Relaxed structures from a DFT study of the Al vacancy at the threading mixed (a+c) dislocation in AlN (P63mc)

They can include metastable forms and reference structures, such as a clean host or a free molecule. Learned potentials proposed many of the starting structures, and made any amorphous part.

The defect in the dipole's cell (Al335N336, charge +1), relaxed in r2SCAN:
671
Lattice="18.421 -18.8895 1.8583 18.7425 18.8895 -2.6399 0 0 9.9566" pbc="T T T"
N 13.553 11.828 -1.647
N 22.908 11.653 -1.534
Al 27.483 7.239 -1.427
N 16.731 11.74 -1.409
N 19.854 11.69 -1.392
Al 25.94 9.857 -1.275
N 18.559 14.405 -1.178
N 21.6 14.372 -1.248
N 15.482 14.489 -1.19
Al 26.065 4.581 -1.075
Al 24.435 7.209 -1.093
Al 13.505 9.949 -1.125
Al 15.114 7.209 -0.983
Al 22.883 9.871 -0.995
Al 24.473 12.522 -1.011
Al 23.033 4.522 -0.865
Al 18.264 7.213 -0.875
Al 21.37 7.2 -0.913
Al 16.669 9.915 -0.904
Al 19.799 9.889 -0.87
N 20.424 17.097 -0.926
N 17.353 17.155 -0.873
Al 27.898 2.035 -0.819
Al 16.833 4.52 -0.798
Al 19.955 4.52 -0.78
Al 15.181 12.647 -0.833
Al 21.428 12.567 -0.796
Al 31.431 1.26 -0.66
Al 24.837 1.86 -0.723
Al 18.334 12.588 -0.738
Al 34.523 1.005 -0.601
Al 18.672 1.824 -0.594
Al 21.758 1.824 -0.634
Al 17.113 15.328 -0.481
Al 20.136 15.282 -0.521
N 31.874 4.681 -0.322
Al 18.952 18.015 -0.212
Al 9.447 0.455 -0.064
Al 33.418 3.715 -0.089
N 7.1 4.414 -0.005
Al 6.565 0.78 0.07
Al 3.512 0.869 0.09
Al 13.174 -3.679 0.226
N 28.97 4.653 0.298
N 8.835 7.097 0.309
Al 5.436 3.536 0.402
N 29.61 -4.107 0.483
N 10.381 4.273 0.488
N 27.432 7.254 0.452
N 10.4 9.92 0.465
Al 30.325 -6.221 0.577
N 8.727 -4.668 0.632
Al 8.627 3.432 0.611
N 25.898 9.884 0.609
Al 11.765 -6.371 0.699
Al 30.545 3.917 0.702
Al 7.195 6.201 0.707
N 11.966 7.124 0.667
N 7.179 -7.277 0.79
N 26.052 4.555 0.806
N 24.414 7.209 0.793
N 13.53 9.943 0.795
Al 29.01 6.412 0.865
N 15.13 7.197 0.929
N 22.855 9.888 0.897
N 24.419 12.563 0.876
Al 10.255 -9.02 0.965
Al 10.277 -3.868 0.993
N 32.735 -1.492 1.014
N 13.679 4.418 0.968
N 23.045 4.504 1.027
N 18.273 7.209 1.029
N 21.368 7.199 0.983
Al 27.47 9.01 1.029
N 16.674 9.925 1.004
N 19.787 9.903 1.03
N 27.955 1.947 1.069
N 16.855 4.499 1.109
N 19.975 4.506 1.12
Al 10.367 6.124 1.053
N 21.385 12.598 1.101
N 15.179 12.672 1.074
Al 8.749 -6.414 1.2
N 5.842 -4.578 1.178
N 31.461 1.379 1.239
N 24.878 1.814 1.179
Al 11.943 8.973 1.22
N 18.304 12.62 1.165
N 29.611 -0.526 1.288
N 34.537 1.064 1.31
N 12.503 1.618 1.329
N 15.604 1.769 1.308
N 18.698 1.804 1.308
N 21.789 1.8 1.267
Al 25.98 6.345 1.288
Al 32.727 -3.239 1.4
N 26.677 -0.864 1.411
Al 27.618 3.741 1.354
Al 13.559 6.262 1.431
Al 24.412 8.984 1.367
Al 13.55 11.754 1.434
N 20.052 15.323 1.377
N 16.97 15.356 1.417
N 7.807 -1.968 1.506
N 20.51 -0.904 1.501
N 23.596 -0.904 1.459
Al 12.161 3.445 1.544
Al 22.93 6.304 1.532
Al 15.085 9.02 1.493
N 29.401 -3.534 1.595
N 4.748 -1.836 1.628
N 11.323 -1.327 1.632
N 14.349 -0.99 1.627
N 17.43 -0.913 1.552
Al 24.614 3.63 1.607
Al 16.717 6.317 1.607
Al 19.842 6.311 1.634
Al 18.231 9.01 1.608
Al 21.34 8.987 1.563
Al 22.923 11.65 1.556
N 22.327 -14.39 1.723
N 19.213 -14.337 1.739
Al 7.399 -3.749 1.736
N 19.221 -3.609 1.729
N 22.301 -3.609 1.688
N 25.432 -3.603 1.72
Al 34.353 -0.74 1.711
Al 15.32 3.588 1.717
Al 21.547 3.612 1.731
Al 16.717 11.716 1.664
Al 19.848 11.681 1.688
N 18.882 18.053 1.684
N 16.162 -3.63 1.849
Al 31.357 -0.48 1.783
N 9.419 0.487 1.798
Al 26.489 0.999 1.815
Al 18.448 3.617 1.767
N 33.386 3.793 1.782
Al 21.574 14.353 1.84
N 16.156 -14.268 1.89
N 20.929 -11.689 1.871
N 24.075 -11.744 1.93
N 19.423 -8.993 1.947
N 22.54 -9.024 1.921
N 17.832 -6.307 1.944
N 20.925 -6.316 1.851
N 24.046 -6.323 1.879
Al 20.273 0.912 1.948
Al 23.368 0.921 1.891
Al 29.622 1.451 1.895
Al 15.367 14.427 1.885
Al 18.502 14.382 1.91
Al 18.862 -17.974 1.986
N 17.833 -11.646 1.969
N 25.683 -9.049 2.037
N 27.19 -6.261 2.044
Al 4.426 -3.645 2.006
Al 28.333 -1.609 1.993
N 6.572 0.82 1.959
Al 14.126 0.839 2.006
N 3.529 0.897 1.988
Al 17.191 0.903 1.978
N 16.337 -8.98 2.119
N 13.148 -3.756 2.092
Al 22.077 -1.79 2.142
Al 25.172 -1.753 2.116
Al 33.063 2.014 2.054
Al 20.738 -15.297 2.231
N 14.766 -11.608 2.236
N 14.772 -6.341 2.172
Al 19 -1.797 2.185
Al 11.178 0.526 2.18
Al 17.324 17.122 2.205
Al 20.393 17.073 2.152
Al 17.671 -15.25 2.311
Al 20.773 -4.507 2.346
Al 23.838 -4.506 2.34
Al 15.938 -1.821 2.27
Al 9.496 -1.488 2.34
Al 6.362 -1.016 2.295
N 5.458 3.572 2.309
Al 22.469 -12.624 2.428
N 13.264 -8.973 2.436
Al 17.72 -4.505 2.434
Al 12.899 -1.966 2.391
Al 3.272 -0.924 2.369
Al 19.371 -12.581 2.454
Al 20.971 -9.908 2.503
Al 24.089 -9.948 2.546
Al 19.388 -7.202 2.507
Al 22.479 -7.222 2.471
N 30.443 -6.16 2.482
N 8.643 3.441 2.503
N 30.403 3.688 2.468
Al 16.317 -12.533 2.638
N 11.723 -11.597 2.65
Al 17.893 -9.88 2.61
Al 25.603 -7.251 2.56
N 11.713 -6.341 2.578
Al 14.71 -4.551 2.641
Al 26.737 -4.597 2.604
N 7.22 6.221 2.615
Al 16.335 -7.204 2.679
Al 8.202 1.596 2.661
Al 5.125 1.742 2.676
Al 2.049 1.803 2.69
N 28.956 6.36 2.745
Al 27.245 -9.96 2.754
N 10.204 -8.996 2.846
N 10.147 -3.655 2.765
Al 31.954 4.603 2.793
Al 14.835 -9.854 2.868
Al 28.82 -7.136 2.885
N 27.425 8.98 2.912
Al 13.295 -12.475 3.023
Al 13.292 -7.208 2.999
N 10.421 6.128 2.975
N 8.691 -6.359 3.078
Al 11.703 -4.552 3.096
N 32.303 -3.441 3.15
Al 7.102 4.371 3.058
N 11.976 8.968 3.136
Al 30.647 -4.406 3.206
N 27.523 3.654 3.223
N 25.931 6.306 3.174
Al 11.786 -9.852 3.252
N 13.587 6.25 3.341
N 24.376 8.965 3.255
N 13.56 11.808 3.332
Al 10.264 -7.248 3.443
N 12.144 3.454 3.437
Al 29.078 4.62 3.414
N 22.891 6.278 3.425
Al 8.804 7.077 3.37
N 15.1 9.029 3.401
N 22.904 11.656 3.444
N 24.552 3.585 3.497
N 16.713 6.306 3.511
N 19.818 6.296 3.534
N 18.227 9.017 3.51
N 21.32 8.982 3.458
Al 10.371 9.894 3.54
N 7.292 -3.661 3.601
N 34.254 -0.77 3.597
N 31.329 -0.572 3.649
N 15.3 3.567 3.623
N 21.501 3.579 3.629
Al 10.422 4.297 3.573
Al 27.483 7.237 3.551
N 19.845 11.699 3.587
N 16.718 11.757 3.572
N 26.433 0.934 3.709
N 18.416 3.591 3.67
Al 11.952 7.13 3.731
Al 25.939 9.856 3.703
N 21.581 14.376 3.732
Al 8.844 -4.624 3.752
N 20.232 0.875 3.848
N 23.319 0.878 3.79
N 29.542 1.28 3.766
N 18.502 14.419 3.806
N 15.319 14.531 3.792
N 18.876 -17.946 3.889
Al 7.225 -7.258 3.889
N 4.344 -3.596 3.896
N 28.262 -1.796 3.899
N 14.099 0.803 3.901
N 17.156 0.868 3.877
N 33.03 2.039 3.932
Al 26.066 4.575 3.903
Al 24.435 7.208 3.885
Al 13.504 9.957 3.88
N 22.041 -1.831 4.041
N 25.129 -1.807 4.007
Al 13.656 4.459 4.031
Al 15.115 7.211 3.997
Al 22.881 9.872 3.983
Al 24.471 12.522 3.967
N 20.752 -15.27 4.134
N 18.96 -1.834 4.083
Al 32.665 -1.674 4.119
N 11.157 0.556 4.055
Al 23.034 4.519 4.112
Al 18.262 7.217 4.103
Al 21.37 7.201 4.065
Al 16.662 9.924 4.076
Al 19.796 9.894 4.108
N 20.409 17.1 4.051
N 17.325 17.157 4.103
N 17.673 -15.217 4.207
N 20.748 -4.534 4.243
N 23.857 -4.529 4.237
N 15.897 -1.862 4.166
N 9.437 -1.382 4.242
N 6.298 -0.96 4.197
Al 27.901 2.011 4.166
Al 16.833 4.52 4.18
Al 19.956 4.521 4.198
Al 18.321 12.597 4.247
Al 21.422 12.569 4.184
Al 15.149 12.659 4.157
N 19.368 -12.561 4.35
N 22.48 -12.599 4.33
Al 5.851 -4.598 4.278
N 17.678 -4.537 4.327
N 12.88 -2.022 4.269
N 3.206 -0.876 4.268
Al 31.415 1.213 4.332
Al 21.758 1.823 4.344
Al 24.841 1.848 4.251
N 20.965 -9.899 4.402
N 19.363 -7.213 4.402
N 22.473 -7.227 4.373
N 27.008 -4.463 4.416
Al 29.584 -0.554 4.37
Al 34.507 0.988 4.383
Al 12.503 1.683 4.4
Al 15.586 1.799 4.383
Al 18.672 1.824 4.384
N 16.296 -12.511 4.524
N 17.869 -9.874 4.501
N 24.099 -9.935 4.452
N 25.621 -7.228 4.466
N 14.648 -4.589 4.525
Al 23.556 -0.869 4.541
Al 26.643 -0.823 4.455
Al 17.013 15.338 4.498
Al 20.106 15.286 4.456
Al 17.403 -17.021 4.613
N 16.291 -7.219 4.567
Al 7.752 -2.043 4.607
Al 17.408 -0.889 4.63
Al 20.48 -0.884 4.579
N 8.149 1.662 4.551
N 1.996 1.844 4.588
N 5.079 1.79 4.574
N 27.262 -9.966 4.667
Al 4.715 -1.867 4.708
Al 11.295 -1.207 4.729
Al 14.334 -0.947 4.704
N 31.874 4.682 4.653
Al 19.251 -14.369 4.823
Al 22.348 -14.421 4.797
N 14.793 -9.865 4.753
N 28.808 -7.168 4.774
Al 19.2 -3.593 4.809
Al 22.268 -3.596 4.766
Al 25.337 -3.54 4.815
Al 18.931 18.013 4.768
N 13.242 -12.507 4.9
N 13.234 -7.238 4.882
Al 20.907 -6.308 4.93
Al 16.158 -3.605 4.935
Al 9.447 0.454 4.915
Al 33.412 3.705 4.885
Al 16.215 -14.304 4.984
Al 24.068 -11.76 5
Al 20.941 -11.703 4.95
Al 19.429 -8.993 5.028
Al 22.528 -9.028 4.995
Al 17.833 -6.296 5.028
Al 24.014 -6.319 4.952
N 11.617 -4.633 4.963
N 30.204 -4.364 4.965
Al 6.563 0.78 5.049
N 7.097 4.41 4.973
Al 17.866 -11.659 5.056
N 11.738 -9.88 5.133
Al 25.657 -9.054 5.112
Al 27.166 -6.325 5.128
Al 28.566 -3.511 5.078
Al 3.509 0.868 5.069
Al 16.361 -8.98 5.208
Al 13.174 -3.68 5.204
Al 14.817 -11.631 5.329
N 10.205 -7.281 5.321
Al 14.791 -6.321 5.266
N 28.968 4.658 5.274
N 8.828 7.086 5.286
Al 5.434 3.534 5.38
N 27.432 7.256 5.43
Al 13.306 -8.985 5.531
N 10.381 4.271 5.467
N 10.375 9.88 5.453
N 8.724 -4.667 5.611
Al 8.626 3.432 5.589
N 11.967 7.119 5.648
N 25.898 9.884 5.587
Al 11.782 -11.624 5.749
Al 11.764 -6.371 5.678
Al 30.339 -6.136 5.658
Al 30.546 3.927 5.68
Al 7.191 6.197 5.685
N 7.178 -7.277 5.769
N 26.048 4.562 5.782
Al 29.01 6.416 5.844
N 24.413 7.212 5.771
N 13.545 9.93 5.791
Al 10.254 -9.02 5.943
N 13.68 4.417 5.948
N 15.135 7.193 5.909
N 22.856 9.888 5.875
N 24.42 12.562 5.854
Al 10.275 -3.869 5.972
N 32.647 -1.594 6.011
N 27.942 1.963 6.048
N 23.039 4.51 6.004
Al 10.366 6.123 6.03
N 18.273 7.21 6.006
N 21.367 7.201 5.96
Al 27.471 9.012 6.008
N 16.677 9.928 5.981
N 19.789 9.903 6.007
N 24.853 1.837 6.148
N 16.855 4.498 6.087
N 19.972 4.507 6.098
N 18.31 12.618 6.148
N 21.388 12.597 6.08
N 15.18 12.691 6.061
Al 8.748 -6.414 6.178
N 5.835 -4.577 6.157
N 29.55 -0.535 6.241
N 31.446 1.356 6.22
N 21.779 1.805 6.244
Al 11.942 8.979 6.189
N 26.588 -0.788 6.343
N 34.514 1.039 6.281
N 12.502 1.618 6.308
N 15.603 1.768 6.286
N 18.695 1.804 6.286
Al 27.617 3.754 6.329
Al 25.979 6.35 6.266
Al 24.413 8.985 6.345
N 23.566 -0.892 6.438
Al 13.56 6.263 6.408
Al 13.493 11.808 6.371
N 20.069 15.324 6.352
N 17.013 15.365 6.392
N 17.342 -16.994 6.507
Al 32.366 -3.367 6.525
N 7.804 -1.968 6.485
N 17.425 -0.913 6.53
N 20.499 -0.903 6.479
Al 12.16 3.445 6.521
Al 22.928 6.308 6.51
Al 15.087 9.022 6.467
Al 21.341 8.987 6.541
Al 22.925 11.649 6.534
N 4.742 -1.835 6.607
N 11.322 -1.327 6.61
N 14.347 -0.99 6.606
Al 24.606 3.643 6.584
Al 16.718 6.316 6.585
Al 19.841 6.312 6.612
Al 18.231 9.012 6.584
Al 16.709 11.724 6.635
N 22.324 -14.392 6.701
N 19.209 -14.341 6.718
Al 7.395 -3.748 6.714
N 19.211 -3.61 6.707
N 22.275 -3.615 6.667
N 25.304 -3.581 6.683
Al 34.294 -0.783 6.68
Al 15.319 3.588 6.695
Al 18.447 3.617 6.745
Al 21.543 3.615 6.708
Al 19.85 11.679 6.666
N 18.894 18.056 6.664
N 20.927 -11.692 6.85
N 20.916 -6.319 6.831
N 16.159 -3.631 6.827
Al 31.3 -0.515 6.762
N 9.418 0.487 6.776
Al 26.451 1.033 6.778
N 33.385 3.784 6.753
Al 21.583 14.353 6.815
N 16.153 -14.273 6.869
N 24.071 -11.747 6.909
N 17.831 -11.648 6.947
N 19.419 -8.996 6.925
N 22.533 -9.029 6.898
N 17.829 -6.309 6.923
N 24.028 -6.326 6.86
N 28.272 -3.358 6.935
N 6.57 0.82 6.938
Al 20.268 0.912 6.926
Al 23.356 0.929 6.869
Al 29.605 1.438 6.856
Al 18.519 14.386 6.874
Al 15.383 14.472 6.854
Al 18.856 -17.977 6.968
N 25.669 -9.05 7.022
N 27.151 -6.309 7.012
Al 4.416 -3.644 6.984
Al 28.184 -1.491 7.005
Al 14.125 0.839 6.984
N 3.524 0.897 6.966
Al 17.188 0.903 6.956
Al 33.053 2.001 7.026
N 16.336 -8.981 7.097
N 14.771 -6.341 7.15
N 13.147 -3.756 7.07
Al 22.063 -1.793 7.117
Al 25.141 -1.741 7.089
Al 20.4 17.073 7.127
Al 20.735 -15.298 7.21
N 14.766 -11.608 7.213
Al 15.935 -1.821 7.249
Al 18.994 -1.798 7.163
Al 11.177 0.526 7.158
Al 17.331 17.128 7.168
Al 17.667 -15.256 7.291
Al 20.761 -4.51 7.326
Al 23.82 -4.507 7.334
Al 26.841 -4.49 7.322
Al 9.494 -1.488 7.318
Al 6.358 -1.016 7.273
Al 3.264 -0.924 7.347
N 5.456 3.573 7.287
Al 19.369 -12.584 7.432
Al 22.467 -12.625 7.407
N 13.264 -8.973 7.414
Al 22.473 -7.226 7.448
Al 17.715 -4.507 7.413
Al 12.898 -1.966 7.369
N 30.41 3.707 7.441
Al 20.968 -9.911 7.482
Al 24.083 -9.949 7.525
Al 19.384 -7.205 7.486
Al 25.6 -7.234 7.549
N 30.385 -6.323 7.491
N 8.642 3.442 7.481
Al 16.315 -12.537 7.616
N 11.724 -11.597 7.628
Al 17.89 -9.882 7.588
N 11.713 -6.341 7.556
Al 14.708 -4.551 7.62
Al 8.201 1.596 7.639
N 7.219 6.223 7.594
Al 27.23 -9.971 7.73
Al 16.333 -7.205 7.657
N 10.148 -3.655 7.743
Al 5.122 1.742 7.654
Al 2.043 1.802 7.667
N 28.956 6.365 7.723
Al 14.835 -9.854 7.846
N 10.204 -8.995 7.824
Al 28.807 -7.151 7.839
Al 31.961 4.604 7.771
N 27.425 8.981 7.89
Al 13.297 -12.475 8.001
Al 13.291 -7.208 7.977
Al 7.102 4.372 8.036
N 10.418 6.13 7.953
N 8.692 -6.36 8.056
Al 11.703 -4.553 8.074
N 11.967 8.977 8.112
Al 11.787 -9.852 8.23
N 27.523 3.672 8.197
N 25.93 6.311 8.152
N 24.377 8.965 8.234
N 32.405 -3.308 8.346
N 13.584 6.253 8.319
Al 8.802 7.08 8.348
Al 10.264 -7.248 8.421
N 12.143 3.455 8.414
Al 29.083 4.625 8.392
N 22.891 6.28 8.404
N 15.101 9.03 8.381
N 21.323 8.979 8.437
N 24.549 3.594 8.477
Al 10.42 4.299 8.549
N 16.713 6.306 8.49
N 19.819 6.294 8.512
N 18.231 9.011 8.488
Al 10.359 9.898 8.508
N 7.295 -3.661 8.579
N 34.29 -0.724 8.565
N 31.333 -0.516 8.631
N 15.299 3.567 8.602
N 18.416 3.591 8.649
N 21.501 3.58 8.608
Al 8.845 -4.624 8.729
N 26.421 0.969 8.688
N 29.557 1.346 8.746
Al 11.948 7.133 8.704
N 20.232 0.876 8.828
N 23.319 0.884 8.772
N 18.868 -17.948 8.867
Al 7.227 -7.258 8.867
N 4.35 -3.596 8.873
Al 28.506 -3.388 8.861
N 28.232 -1.539 8.899
N 14.099 0.804 8.879
N 17.156 0.868 8.856
N 33.05 2.061 8.909
N 22.044 -1.829 9.019
N 25.146 -1.788 8.995
N 11.158 0.557 9.033
Al 13.654 4.46 9.008
N 20.75 -15.27 9.112
N 15.898 -1.861 9.144
N 18.962 -1.833 9.062
Al 32.699 -1.613 9.056
N 17.669 -15.224 9.184
N 20.751 -4.531 9.225
N 23.863 -4.517 9.243
N 12.88 -2.022 9.247
N 9.438 -1.381 9.219
N 6.301 -0.96 9.175
N 3.212 -0.875 9.246
N 19.367 -12.563 9.328
N 22.48 -12.598 9.309
Al 5.855 -4.599 9.256
N 17.679 -4.536 9.306
N 26.994 -4.447 9.253
N 20.965 -9.899 9.381
N 24.1 -9.931 9.433
N 19.363 -7.212 9.381
N 22.474 -7.225 9.352
Al 29.607 -0.458 9.378
Al 12.503 1.684 9.378
Al 15.585 1.799 9.361
N 16.296 -12.513 9.502
N 17.869 -9.875 9.48
N 16.291 -7.219 9.545
N 25.628 -7.211 9.464
N 14.648 -4.588 9.503
Al 23.561 -0.87 9.515
Al 26.624 -0.765 9.474
N 8.151 1.663 9.53
Al 17.388 -17.033 9.586
N 27.257 -9.963 9.649
Al 7.754 -2.043 9.585
Al 17.409 -0.889 9.608
Al 20.482 -0.883 9.557
N 2.001 1.846 9.566
N 5.082 1.792 9.552
N 14.795 -9.864 9.732
Al 22.275 -3.591 9.743
Al 25.4 -3.555 9.744
Al 4.719 -1.867 9.685
Al 11.295 -1.207 9.707
Al 14.334 -0.947 9.682
Al 19.248 -14.372 9.8
Al 22.347 -14.42 9.776
N 28.785 -7.133 9.784
Al 19.202 -3.593 9.788
N 13.247 -12.505 9.879
Al 20.941 -11.704 9.929
N 13.234 -7.237 9.861
Al 20.908 -6.307 9.907
Al 24.015 -6.312 9.925
N 11.619 -4.633 9.941
Al 16.159 -3.605 9.913
Al 16.212 -14.309 9.96
Al 24.068 -11.757 9.978
Al 17.866 -11.66 10.034
Al 19.429 -8.993 10.007
Al 22.528 -9.025 9.973
Al 17.833 -6.296 10.006
N 11.739 -9.879 10.111
Al 25.659 -9.042 10.084
Al 27.152 -6.224 10.065
Al 16.362 -8.979 10.186
Al 14.792 -6.321 10.245
Al 14.82 -11.63 10.308
N 10.206 -7.281 10.299
Al 13.307 -8.984 10.509
Al 11.784 -11.623 10.727
N 17.354 -16.984 11.483
